Relaxed surfaces of LiCu2Se2 (P-421m)

Miller indices refer to the conventional cell with roughly a = 6.5 Å, c = 4.3 Å. A slab's termination, or an adsorbate's site, needn't be the most stable one. Unless it was free, the lattice is the bulk crystal's, which may come from another functional.

A (001) slab with H added as an adsorbate (12 Cu, 1 H, 6 Li and 12 Se atoms), relaxed in r2SCAN with the first 16 atoms held:
31
Lattice="6.7703 0 0 0 6.7703 0 0 0 23.8947" pbc="T T F"
Se 1.388 1.997 5.673
Se 5.382 4.773 5.673
Cu 5.934 2.549 6.341
Cu 0.836 4.221 6.341
Li 0 0 6.553
Li 3.385 3.385 6.553
Cu 2.305 1.08 7.67
Cu 4.465 5.69 7.67
Se 4.715 1.33 7.846
Se 2.055 5.44 7.846
Se 1.418 1.967 9.717
Cu 5.8 2.415 9.7
Cu 0.97 4.355 9.7
Se 5.352 4.803 9.717
Li 0 0 10.697
Li 3.385 3.385 10.697
Cu 2.44 0.956 11.668
Se 4.82 1.435 11.707
Se 1.954 5.339 11.702
Cu 4.341 5.825 11.668
Se 1.374 1.953 13.586
Cu 0.897 4.282 13.55
Se 5.338 4.759 13.586
Cu 5.743 2.358 13.747
Li 6.732 0.054 14.667
Li 3.439 3.347 14.667
Cu 2.641 0.953 15.224
Cu 4.338 6.026 15.224
Se 1.994 5.379 15.566
Se 4.866 1.481 15.841
H 1.717 5.102 16.987

A (001) slab with H added as an adsorbate (12 Cu, 1 H, 6 Li and 12 Se atoms), relaxed in r2SCAN with the first 16 atoms held:
31
Lattice="6.7703 0 0 0 6.7703 0 0 0 23.8947" pbc="T T F"
Se 1.388 1.997 5.673
Se 5.382 4.773 5.673
Cu 5.934 2.549 6.341
Cu 0.836 4.221 6.341
Li 0 0 6.553
Li 3.385 3.385 6.553
Cu 2.305 1.08 7.67
Cu 4.465 5.69 7.67
Se 4.715 1.33 7.846
Se 2.055 5.44 7.846
Se 1.418 1.967 9.717
Cu 5.8 2.415 9.7
Cu 0.97 4.355 9.7
Se 5.352 4.803 9.717
Li 0 0 10.697
Li 3.385 3.385 10.697
Cu 2.44 0.995 11.688
Se 4.822 1.436 11.711
Se 1.995 5.381 11.654
Cu 4.38 5.826 11.688
Se 1.38 2.168 13.51
Se 5.553 4.765 13.51
Cu 5.735 2.35 13.713
Cu 1.269 4.655 13.816
Cu 1.909 0.273 14.606
Cu 3.658 5.294 14.606
H 3.962 0.577 15.361
Li 2.825 2.894 15.517
Li 6.279 6.21 15.517
Se 4.965 1.58 15.876
Se 1.885 5.271 16.105

A (001) slab with CO added as an adsorbate (1 C, 12 Cu, 6 Li, 1 O and 12 Se atoms), relaxed in r2SCAN with the first 16 atoms held:
32
Lattice="6.7703 0 0 0 6.7703 0 0 0 23.8947" pbc="T T F"
Se 1.388 1.997 5.673
Se 5.382 4.773 5.673
Cu 5.934 2.549 6.341
Cu 0.836 4.221 6.341
Li 0 0 6.553
Li 3.385 3.385 6.553
Cu 2.305 1.08 7.67
Cu 4.465 5.69 7.67
Se 4.715 1.33 7.846
Se 2.055 5.44 7.846
Se 1.418 1.967 9.717
Cu 5.8 2.415 9.7
Cu 0.97 4.355 9.7
Se 5.352 4.803 9.717
Li 0 0 10.697
Li 3.385 3.385 10.697
Cu 2.428 0.957 11.671
Se 4.816 1.424 11.687
Se 1.961 5.339 11.687
Cu 4.348 5.807 11.7
Se 1.368 2.017 13.528
Cu 5.74 2.42 13.682
Cu 0.965 4.415 13.682
Se 5.333 4.823 13.651
Li 6.742 0.071 14.767
Li 3.314 3.413 14.767
Cu 2.711 0.674 14.89
Se 4.771 1.485 15.664
Se 1.901 5.385 15.664
Cu 4.36 5.796 15.719
C 5.111 5.044 17.215
O 5.549 4.606 18.163

A (001) slab (12 Cu, 6 Li and 12 Se atoms), relaxed in r2SCAN with the first 16 atoms held:
30
Lattice="6.7703 0 0 0 6.7703 0 0 0 23.8947" pbc="T T F"
Se 1.388 1.997 5.673
Se 5.382 4.773 5.673
Cu 5.934 2.549 6.341
Cu 0.836 4.221 6.341
Li 0 0 6.553
Li 3.385 3.385 6.553
Cu 2.305 1.08 7.67
Cu 4.465 5.69 7.67
Se 4.715 1.33 7.846
Se 2.055 5.44 7.846
Se 1.418 1.967 9.717
Cu 5.8 2.415 9.7
Cu 0.97 4.355 9.7
Se 5.352 4.803 9.717
Li 0 0 10.697
Li 3.385 3.385 10.697
Cu 2.416 0.97 11.699
Se 4.803 1.42 11.683
Se 1.966 5.353 11.683
Cu 4.357 5.799 11.693
Se 1.327 2.058 13.55
Se 5.434 4.722 13.558
Cu 5.688 2.309 13.727
Cu 1.076 4.467 13.727
Li 6.764 0.002 14.84
Li 3.383 3.391 14.84
Cu 2.55 0.835 15.048
Cu 4.222 5.934 15.069
Se 4.771 1.391 15.727
Se 1.995 5.384 15.727
